Relaxed structures from a DFT study of interstitial O in a stack of orthorhombic Hf0.5Zr0.5O2 between TiN(111) electrodes

They can include metastable forms and reference structures, such as a clean host or a free molecule. Learned potentials proposed many of the starting structures, and made any amorphous part.

A periodic cell (Hf36N60O145Ti80Zr36, net moment 1.1 μB), relaxed in r2SCAN:
357
Lattice="15.1531 0 0 0 10.5307 0 -2.4378 1.1262 24.9902" pbc="T T T"
Ti 8.726 0.154 0.003
Ti 4.061 2.843 0.025
Ti 10.127 2.771 0.019
Ti 14.734 5.459 0.019
Ti 4.075 8.124 0.005
Ti 2.635 0.156 0.079
Ti 1.106 2.804 0.078
Ti 2.569 5.37 0.087
Ti 1.063 8.017 0.054
N 7.15 1.085 1.047
N 10.187 6.306 1.004
N 1.09 1.027 1.139
N 10.225 1.028 1.089
N 4.124 1.078 1.127
N 13.234 1.063 1.095
N 5.617 3.72 1.079
N 8.66 3.7 1.063
N 11.694 3.67 1.077
N 14.708 3.674 1.121
N 4.101 6.332 1.101
N 7.139 6.347 1.062
N 13.193 6.318 1.083
N 2.571 8.932 1.146
N 8.66 8.942 1.067
N 11.711 8.927 1.095
N 14.727 8.941 1.137
N 5.621 8.976 1.095
N 2.596 3.66 1.196
N 1.08 6.293 1.177
Ti 10.186 4.585 2.247
Ti 8.662 7.191 2.228
Ti 2.594 1.937 2.343
Ti 8.658 1.931 2.269
Ti 11.711 1.935 2.277
Ti 14.716 1.92 2.327
Ti 5.632 1.957 2.278
Ti 13.204 4.546 2.296
Ti 4.117 4.565 2.326
Ti 7.148 4.561 2.253
Ti 2.599 7.202 2.338
Ti 5.632 7.231 2.264
Ti 11.705 7.195 2.265
Ti 14.711 7.194 2.341
Ti 1.077 9.82 2.336
Ti 4.12 9.829 2.318
Ti 7.146 9.828 2.261
Ti 10.187 9.84 2.3
Ti 13.22 9.81 2.301
Ti 1.087 4.553 2.356
N 5.637 0.196 3.515
N 8.677 0.181 3.503
N 11.706 0.175 3.534
N 7.158 2.817 3.501
N 10.19 2.808 3.51
N 8.677 5.447 3.487
N 11.693 5.44 3.517
N 5.633 5.456 3.51
N 7.162 8.079 3.5
N 10.188 8.067 3.509
N 2.596 0.167 3.575
N 14.72 0.176 3.574
N 1.077 2.801 3.589
N 4.115 2.807 3.564
N 13.208 2.806 3.551
N 2.597 5.435 3.584
N 14.713 5.438 3.572
N 1.078 8.069 3.586
N 4.114 8.068 3.553
N 13.201 8.07 3.556
Ti 7.175 1.029 4.718
Ti 8.683 3.694 4.71
Ti 7.155 6.312 4.703
Ti 10.186 6.34 4.745
Ti 8.675 8.954 4.722
Ti 1.091 1.045 4.847
Ti 4.113 1.046 4.794
Ti 13.186 1.032 4.808
Ti 10.188 1.067 4.758
Ti -0.439 3.69 4.798
Ti 2.617 3.692 4.833
Ti 5.632 3.676 4.763
Ti 11.688 3.691 4.783
Ti 1.099 6.312 4.845
Ti 4.11 6.303 4.803
Ti 13.181 6.296 4.798
Ti -0.435 8.96 4.804
Ti 2.613 8.951 4.822
Ti 5.644 8.953 4.755
Ti 11.688 8.951 4.794
N 5.684 1.943 5.938
N 8.683 1.923 5.93
N 10.185 4.541 5.936
N 7.174 4.578 5.875
N 5.654 7.207 5.935
N 8.676 7.183 5.928
N 10.174 9.812 5.938
N 7.162 9.867 5.908
N -0.453 1.923 6.013
N 2.624 1.898 6.02
N 11.7 1.958 5.971
N 4.144 4.54 6
N 1.086 4.567 6.012
N 13.162 4.595 6.008
N -0.458 7.192 6.002
N 2.614 7.167 6.003
N 11.691 7.22 5.971
N 1.075 9.83 6.013
N 4.144 9.813 5.963
N 13.153 9.862 6.013
Ti 7.213 2.863 7.015
Ti 5.715 5.43 7.009
Ti 8.668 5.396 7.045
Ti 7.183 8.119 6.991
Ti 5.633 10.739 7.026
Ti 4.201 2.79 7.149
Ti 10.198 2.764 7.117
Ti 13.234 2.871 7.107
Ti -0.481 5.428 7.124
Ti 11.613 5.503 7.092
Ti 10.192 8.045 7.115
Ti 4.183 8.094 7.115
Ti 13.22 8.134 7.1
Ti -0.506 10.69 7.139
Ti 8.676 10.687 7.053
Ti 11.599 10.776 7.109
Ti 1.08 2.819 7.15
Ti 2.64 5.38 7.179
Ti 1.069 8.082 7.151
Ti 2.659 10.622 7.176
O 5.808 9.015 8.132
O 5.837 3.683 8.191
O 7.148 6.359 8.161
O 1.203 1.113 8.357
O 8.7 3.625 8.437
O 1.145 6.402 8.372
O -0.595 8.778 8.45
O 4.231 0.931 8.487
O 9.918 1.026 8.492
O -0.57 3.523 8.452
O 9.938 6.276 8.472
O 8.695 8.828 8.463
Zr 2.678 2.268 9.549
Zr 10.467 4.483 9.572
Zr 0.739 4.726 9.584
Zr 2.618 7.551 9.574
Zr 10.462 9.764 9.57
Zr 0.71 9.987 9.581
Zr 8.101 1.853 9.725
Zr 13.125 1.729 9.825
Zr 4.934 4.43 9.844
Zr 13.103 7.029 9.826
Zr 8.112 7.108 9.771
Zr 4.835 9.654 9.79
O 6.673 0.595 10.612
O 6.651 3.174 10.722
O 11.745 3.202 10.702
O 6.667 5.839 10.7
O 6.617 8.44 10.699
O 11.717 8.47 10.712
O 11.717 0.566 10.817
O 11.714 5.832 10.811
O 1.786 0.723 11.005
O 1.384 3.276 10.98
O -0.805 5.562 11.036
O 1.775 5.983 11.032
O 1.321 8.559 11.025
O 9.185 0.505 11.087
O 9.209 3.125 11.12
O 9.185 5.774 11.079
O -0.803 10.813 11.078
O 4.016 2.907 11.158
O 9.177 8.375 11.179
O 3.957 8.16 11.252
O -1.106 2.803 11.447
O 14.002 8.051 11.486
O 4.394 10.703 11.597
O 4.402 5.426 11.651
Hf 7.747 9.747 11.931
Hf 5.546 1.801 12.001
Hf 10.583 1.845 12.045
Hf 12.918 4.415 12.033
Hf 7.763 4.473 11.96
Hf 5.525 7.083 12.018
Hf 10.592 7.108 12.063
Hf 12.904 9.685 12.054
Hf 0.491 1.792 12.205
Hf 2.717 4.447 12.171
Hf 0.477 7.063 12.22
Hf 2.713 9.706 12.158
O 6.91 0.668 13.236
O 11.914 0.624 13.316
O 6.478 3.3 13.257
O 11.533 3.267 13.284
O 6.914 5.935 13.265
O 11.921 5.887 13.31
O 11.524 8.533 13.298
O 6.473 8.573 13.251
O 1.449 3.167 13.469
O 1.786 5.799 13.497
O 1.442 8.433 13.493
O 1.784 11.07 13.49
O 8.875 3.996 13.744
O 9.545 1.364 13.794
O 9.547 6.623 13.8
O 8.858 9.272 13.755
O -0.589 1.281 13.926
O 4.553 1.409 13.906
O -1.237 3.975 13.86
O 3.793 3.956 13.934
O -0.592 6.543 13.936
O 4.559 6.682 13.94
O -1.245 9.247 13.878
O 3.789 9.233 13.943
Zr 7.857 2.243 14.559
Zr 12.909 2.208 14.617
Zr 10.531 4.84 14.594
Zr 5.481 4.869 14.556
Zr 7.854 7.513 14.555
Zr 12.913 7.48 14.624
Zr 5.474 10.133 14.553
Zr 10.516 10.109 14.595
Zr 2.857 2.168 14.723
Zr 2.855 7.441 14.731
Zr 0.414 4.79 14.757
Zr 0.416 10.06 14.756
O 6.892 0.844 15.845
O 6.51 3.489 15.842
O 6.503 8.752 15.843
O 11.907 0.849 15.902
O 11.55 3.482 15.873
O 6.9 6.106 15.854
O 11.91 6.115 15.896
O 11.543 8.749 15.88
O 1.792 0.858 16.011
O 1.46 3.478 16.027
O 1.796 6.121 16.008
O 1.458 8.752 16.04
O 8.906 2.82 16.335
O 8.902 8.084 16.335
O -1.198 2.806 16.4
O 3.857 2.805 16.449
O 4.479 5.427 16.367
O 9.53 5.431 16.38
O -1.2 8.074 16.405
O 4.473 10.697 16.362
O 9.518 10.705 16.377
O -0.59 5.437 16.491
O 3.851 8.074 16.461
O -0.595 10.703 16.5
Hf 5.538 1.893 17.099
Hf 10.541 1.9 17.139
Hf 7.859 4.522 17.123
Hf 5.537 7.158 17.093
Hf 10.545 7.169 17.131
Hf 7.852 9.791 17.12
Hf 2.842 4.535 17.21
Hf 12.891 4.519 17.169
Hf 2.838 9.807 17.218
Hf 12.885 9.782 17.176
Hf 0.446 1.896 17.255
Hf 0.453 7.168 17.252
O 6.537 3.232 18.4
O 11.542 3.259 18.428
O 6.867 5.877 18.424
O 6.523 8.505 18.414
O 11.546 8.513 18.438
O 6.862 11.145 18.433
O 1.794 5.827 18.509
O 11.89 5.889 18.458
O 1.782 11.088 18.518
O 11.882 11.152 18.463
O 1.48 3.186 18.576
O 1.474 8.46 18.595
O 4.475 1.35 18.786
O 4.482 6.618 18.779
O 9.507 1.387 18.883
O -1.225 3.972 18.905
O 3.862 3.961 18.92
O 8.87 3.994 18.914
O 9.505 6.637 18.866
O -1.233 9.248 18.925
O 3.861 9.233 18.926
O 8.873 9.266 18.88
O -0.588 1.346 19.008
O -0.59 6.621 18.971
Zr 7.868 2.226 19.738
Zr 12.893 2.239 19.715
Zr 5.489 4.867 19.663
Zr 10.501 4.89 19.7
Zr 7.871 7.479 19.703
Zr 12.905 7.499 19.727
Zr 5.477 10.148 19.679
Zr 10.494 10.141 19.716
Zr 2.91 2.161 19.771
Zr 0.432 4.814 19.757
Zr 2.936 7.429 19.763
Zr 0.417 10.081 19.783
O 6.464 3.548 21
O 11.459 3.547 21.039
O 1.768 6.215 21.043
O 1.737 11.474 21.039
O 4.245 5.762 21.112
O 6.801 6.156 21.09
O 11.92 6.166 21.1
O 6.453 8.791 21.062
O 11.477 8.816 21.056
O 4.216 11.032 21.119
O 6.765 11.431 21.092
O 11.937 11.446 21.1
O 1.437 3.588 21.231
O 8.956 8.213 21.326
O 1.411 8.841 21.259
O -1.226 2.98 21.407
O 3.895 3.086 21.43
O -0.66 5.552 21.372
O 9.431 5.63 21.378
O -1.222 8.228 21.419
O 3.882 8.339 21.434
O 9.442 10.921 21.363
O 8.884 2.939 21.463
O -0.669 10.792 21.491
Hf 7.917 9.805 22.122
Hf 0.327 1.936 22.187
Hf 5.356 1.988 22.209
Hf 7.903 4.627 22.165
Hf 12.876 4.632 22.227
Hf 2.877 4.739 22.235
Hf 0.344 7.199 22.171
Hf 5.376 7.224 22.21
Hf 2.866 9.971 22.233
Hf 10.516 2.022 22.265
Hf 10.494 7.274 22.3
Hf 12.852 9.884 22.258
O 12.208 3.114 23.624
O 1.585 5.743 23.648
O 4.562 5.687 23.609
O 12.203 8.301 23.633
O 1.594 11.028 23.639
O 10.965 10.972 23.629
O 4.7 11.063 23.634
O 6.322 3.053 23.669
O 10.988 5.698 23.661
O -1.379 5.667 23.817
O 7.744 11.011 23.762
O 0.175 3.062 23.859
O 0.138 8.253 23.87
Ti 4.7 4.016 24.925
Ti 10.747 3.957 24.918
Ti 9.277 6.506 24.924
Ti 6.172 6.585 24.919
Ti 10.814 9.229 24.942
Ti 4.659 9.279 24.92
Ti 9.318 1.228 24.986
Ti 3.184 1.294 24.984
Ti 12.303 1.277 24.985
Ti 3.198 6.594 24.965
Ti 7.766 9.223 24.984

A periodic cell (Hf36N60O145Ti80Zr36, net moment 1.2 μB), relaxed in r2SCAN:
357
Lattice="15.1531 0 0 0 10.5307 0 -2.4378 1.1262 24.9902" pbc="T T T"
Ti 11.725 0.094 0.014
Ti 8.716 0.156 0.005
Ti 14.723 0.187 0.029
Ti 10.129 2.776 0.014
Ti 4.052 2.859 0.014
Ti 4.078 8.111 0.015
Ti 10.203 8.096 0.002
Ti 2.571 0.113 0.088
Ti 1.064 2.743 0.056
Ti 2.623 5.415 0.071
Ti 1.097 8.067 0.078
N 7.138 1.085 1.048
N 10.187 6.302 1.003
N 10.213 1.032 1.094
N 4.106 1.071 1.104
N 13.208 1.074 1.105
N 2.563 3.665 1.145
N 5.608 3.713 1.073
N 8.66 3.701 1.059
N 11.693 3.679 1.066
N 14.712 3.671 1.112
N 1.087 6.292 1.142
N 4.111 6.34 1.125
N 7.139 6.348 1.062
N 13.216 6.307 1.076
N 8.657 8.942 1.071
N 11.709 8.925 1.105
N 14.717 8.942 1.145
N 5.621 8.98 1.104
N 1.075 1.026 1.181
N 2.593 8.927 1.195
Ti 10.184 4.586 2.241
Ti 8.658 7.19 2.23
Ti 2.597 1.94 2.337
Ti 8.656 1.933 2.268
Ti 11.704 1.934 2.278
Ti 14.708 1.935 2.341
Ti 5.627 1.964 2.271
Ti 13.214 4.55 2.28
Ti 1.089 4.551 2.334
Ti 4.105 4.563 2.318
Ti 7.143 4.557 2.253
Ti 2.588 7.196 2.345
Ti 5.629 7.227 2.27
Ti 11.705 7.198 2.266
Ti 14.711 7.176 2.333
Ti 4.126 9.831 2.324
Ti 7.143 9.833 2.263
Ti 10.182 9.837 2.308
Ti 13.204 9.808 2.312
Ti 1.069 9.826 2.362
N 5.632 0.198 3.515
N 8.673 0.183 3.507
N 11.698 0.176 3.541
N 7.152 2.816 3.501
N 10.183 2.813 3.513
N 8.675 5.445 3.485
N 11.694 5.439 3.513
N 5.63 5.454 3.512
N 7.161 8.079 3.502
N 10.188 8.063 3.509
N 2.593 0.171 3.582
N 14.712 0.178 3.583
N 1.076 2.804 3.587
N 4.108 2.807 3.557
N 13.203 2.811 3.552
N 2.593 5.43 3.579
N 14.715 5.435 3.565
N 1.073 8.066 3.59
N 4.114 8.068 3.561
N 13.201 8.066 3.557
Ti 7.165 1.031 4.714
Ti 8.678 3.694 4.71
Ti 7.156 6.309 4.706
Ti 10.181 6.338 4.744
Ti 8.673 8.954 4.721
Ti 4.106 1.047 4.792
Ti 13.182 1.031 4.813
Ti 10.186 1.07 4.76
Ti -0.44 3.694 4.795
Ti 2.608 3.692 4.828
Ti 5.626 3.674 4.758
Ti 11.686 3.69 4.782
Ti 1.095 6.311 4.843
Ti 4.109 6.301 4.803
Ti 13.177 6.297 4.793
Ti 2.614 8.949 4.828
Ti -0.44 8.956 4.809
Ti 5.644 8.952 4.761
Ti 11.685 8.951 4.799
Ti 1.088 1.046 4.853
N 5.68 1.943 5.938
N 8.679 1.922 5.93
N 10.182 4.541 5.935
N 7.167 4.576 5.873
N 5.651 7.205 5.934
N 8.673 7.183 5.928
N 10.17 9.813 5.939
N 7.163 9.867 5.91
N -0.456 1.926 6.015
N 2.62 1.899 6.019
N 11.696 1.959 5.973
N 4.139 4.539 6
N 1.082 4.567 6.011
N 13.159 4.597 6.006
N -0.461 7.189 6.003
N 2.611 7.165 6.004
N 11.688 7.218 5.97
N 1.072 9.83 6.016
N 4.143 9.814 5.963
N 13.15 9.86 6.017
Ti 7.212 2.865 7.016
Ti 5.713 5.429 7.009
Ti 8.662 5.394 7.046
Ti 7.178 8.115 6.99
Ti 5.629 10.739 7.025
Ti 4.199 2.788 7.148
Ti 10.195 2.768 7.118
Ti 13.23 2.872 7.107
Ti -0.482 5.427 7.123
Ti 11.611 5.503 7.091
Ti 10.189 8.042 7.116
Ti 4.181 8.094 7.117
Ti 13.217 8.133 7.101
Ti -0.512 10.692 7.142
Ti 8.674 10.687 7.054
Ti 11.594 10.778 7.112
Ti 1.078 2.819 7.152
Ti 2.635 5.379 7.179
Ti 1.066 8.082 7.152
Ti 2.66 10.623 7.177
O 5.807 9.016 8.132
O 5.833 3.683 8.19
O 7.144 6.358 8.163
O 1.202 1.113 8.357
O 8.696 3.627 8.439
O 1.141 6.401 8.374
O 4.229 0.933 8.489
O 9.915 1.027 8.494
O -0.572 3.525 8.452
O 9.939 6.272 8.469
O -0.598 8.776 8.452
O 8.692 8.826 8.463
Zr 2.678 2.267 9.55
Zr 10.465 4.482 9.573
Zr 0.738 4.724 9.585
Zr 2.617 7.55 9.574
Zr 10.46 9.764 9.572
Zr 0.708 9.988 9.581
Zr 8.101 1.853 9.724
Zr 13.126 1.728 9.826
Zr 4.935 4.43 9.845
Zr 13.103 7.033 9.827
Zr 8.111 7.108 9.771
Zr 4.834 9.654 9.79
O 6.673 0.595 10.612
O 6.652 3.174 10.722
O 11.744 3.202 10.702
O 6.666 5.838 10.701
O 6.617 8.44 10.699
O 11.719 8.471 10.711
O 11.717 0.565 10.819
O 11.714 5.833 10.807
O 1.786 0.723 11.002
O 1.387 3.278 10.982
O -0.806 5.564 11.035
O 1.774 5.983 11.035
O 1.32 8.559 11.024
O 9.185 0.505 11.088
O 9.21 3.125 11.119
O 9.184 5.774 11.078
O -0.803 10.813 11.078
O 4.016 2.908 11.157
O 9.178 8.375 11.178
O 3.957 8.16 11.252
O -1.104 2.805 11.443
O 14.002 8.051 11.488
O 4.399 5.428 11.649
O 4.394 10.704 11.598
Hf 7.747 9.747 11.931
Hf 5.547 1.802 12.001
Hf 10.583 1.845 12.046
Hf 12.918 4.415 12.031
Hf 7.764 4.473 11.961
Hf 5.525 7.083 12.019
Hf 10.593 7.109 12.063
Hf 12.905 9.686 12.056
Hf 0.493 1.793 12.204
Hf 2.717 4.448 12.174
Hf 0.477 7.062 12.221
Hf 2.714 9.705 12.157
O 6.911 0.668 13.235
O 11.913 0.624 13.318
O 6.48 3.3 13.258
O 11.535 3.267 13.285
O 6.914 5.935 13.266
O 11.922 5.888 13.305
O 11.524 8.533 13.296
O 6.474 8.572 13.251
O 1.449 3.167 13.472
O 1.786 5.798 13.503
O 1.444 8.432 13.49
O 1.785 11.071 13.484
O 8.876 3.995 13.744
O 9.545 1.364 13.794
O 9.548 6.622 13.799
O 8.858 9.272 13.754
O -0.591 1.281 13.92
O 4.555 1.409 13.907
O -1.237 3.977 13.856
O 3.796 3.956 13.933
O -0.589 6.542 13.94
O 4.558 6.681 13.939
O -1.244 9.245 13.879
O 3.788 9.233 13.944
Zr 7.859 2.244 14.56
Zr 12.911 2.208 14.617
Zr 10.534 4.839 14.593
Zr 5.482 4.87 14.559
Zr 7.854 7.512 14.555
Zr 12.913 7.48 14.623
Zr 5.475 10.131 14.552
Zr 10.515 10.109 14.597
Zr 2.862 2.17 14.724
Zr 2.853 7.439 14.732
Zr 0.411 4.79 14.762
Zr 0.421 10.06 14.752
O 6.895 0.844 15.844
O 6.513 3.49 15.844
O 6.504 8.751 15.842
O 11.909 0.853 15.906
O 11.55 3.48 15.878
O 6.9 6.106 15.855
O 11.91 6.112 15.889
O 11.547 8.75 15.875
O 1.797 0.854 16
O 1.466 3.483 16.029
O 1.794 6.125 16.019
O 1.455 8.747 16.037
O 8.908 2.819 16.338
O 8.903 8.085 16.331
O -1.189 2.815 16.389
O 4.477 5.427 16.366
O 9.53 5.43 16.375
O -1.204 8.066 16.413
O 4.479 10.698 16.364
O 9.521 10.706 16.379
O 3.857 2.805 16.455
O -0.591 5.437 16.502
O 3.854 8.074 16.455
O -0.592 10.705 16.487
Hf 5.543 1.895 17.099
Hf 10.544 1.9 17.146
Hf 7.863 4.521 17.126
Hf 5.536 7.156 17.095
Hf 10.546 7.168 17.123
Hf 7.852 9.792 17.118
Hf 0.454 1.901 17.243
Hf 2.838 4.543 17.218
Hf 12.892 4.513 17.172
Hf 2.845 9.8 17.21
Hf 12.888 9.788 17.172
Hf 0.449 7.163 17.265
O 6.54 3.235 18.403
O 11.551 3.254 18.441
O 6.868 5.879 18.425
O 11.894 5.893 18.444
O 6.524 8.503 18.413
O 11.541 8.518 18.425
O 6.867 11.144 18.431
O 1.782 5.818 18.526
O 1.799 11.099 18.501
O 11.883 11.148 18.473
O 1.473 3.195 18.586
O 1.486 8.453 18.582
O 4.489 1.353 18.792
O 4.474 6.618 18.777
O 9.506 1.388 18.887
O -1.231 3.979 18.921
O 3.866 3.963 18.92
O 8.877 3.996 18.917
O 9.511 6.635 18.86
O -1.221 9.243 18.907
O 3.862 9.234 18.926
O 8.871 9.265 18.876
O -0.589 1.356 18.964
O -0.583 6.611 19.013
Zr 7.871 2.229 19.742
Zr 12.912 2.23 19.734
Zr 5.491 4.872 19.665
Zr 10.518 4.887 19.698
Zr 7.876 7.477 19.697
Zr 12.892 7.509 19.708
Zr 5.482 10.144 19.678
Zr 10.487 10.143 19.716
Zr 2.921 2.166 19.756
Zr 0.413 4.816 19.788
Zr 2.928 7.428 19.777
Zr 0.442 10.081 19.752
O 1.766 0.952 21.028
O 6.463 3.552 21.004
O 11.495 8.822 21.036
O 11.45 3.542 21.061
O 4.243 5.769 21.11
O 1.75 6.207 21.053
O 6.806 6.157 21.088
O 11.921 6.176 21.068
O 6.461 8.789 21.062
O 4.231 11.02 21.125
O 6.772 11.432 21.092
O 11.942 11.438 21.126
O 1.433 8.853 21.236
O 1.424 3.579 21.25
O 8.967 8.218 21.316
O -1.229 2.967 21.42
O 3.892 3.087 21.427
O 9.437 5.633 21.369
O -1.207 8.237 21.399
O 3.891 8.336 21.439
O -0.64 10.822 21.372
O 9.447 10.917 21.37
O 8.881 2.936 21.472
O -0.678 5.524 21.493
Hf 7.921 9.803 22.125
Hf 0.356 1.951 22.159
Hf 5.357 1.986 22.202
Hf 7.912 4.63 22.163
Hf 2.884 4.745 22.242
Hf 0.324 7.184 22.2
Hf 5.385 7.225 22.212
Hf 12.913 9.88 22.206
Hf 2.864 9.967 22.227
Hf 10.514 2.021 22.29
Hf 12.827 4.637 22.278
Hf 10.502 7.27 22.272
O 12.186 3.033 23.637
O 4.561 5.68 23.607
O 11.089 5.668 23.583
O 12.239 8.398 23.631
O 1.578 11.027 23.635
O 4.696 11.077 23.641
O 6.312 3.044 23.675
O 1.595 5.747 23.652
O 10.898 10.996 23.697
O -1.406 10.927 23.824
O 7.74 11.004 23.768
O 0.129 2.985 23.867
O 0.183 8.336 23.862
Ti 4.705 4.011 24.925
Ti 10.753 3.952 24.925
Ti 9.294 6.527 24.909
Ti 6.17 6.586 24.917
Ti 10.805 9.217 24.942
Ti 4.649 9.287 24.925
Ti 3.176 1.294 24.983
Ti 3.195 6.59 24.97
Ti 12.317 6.554 24.974
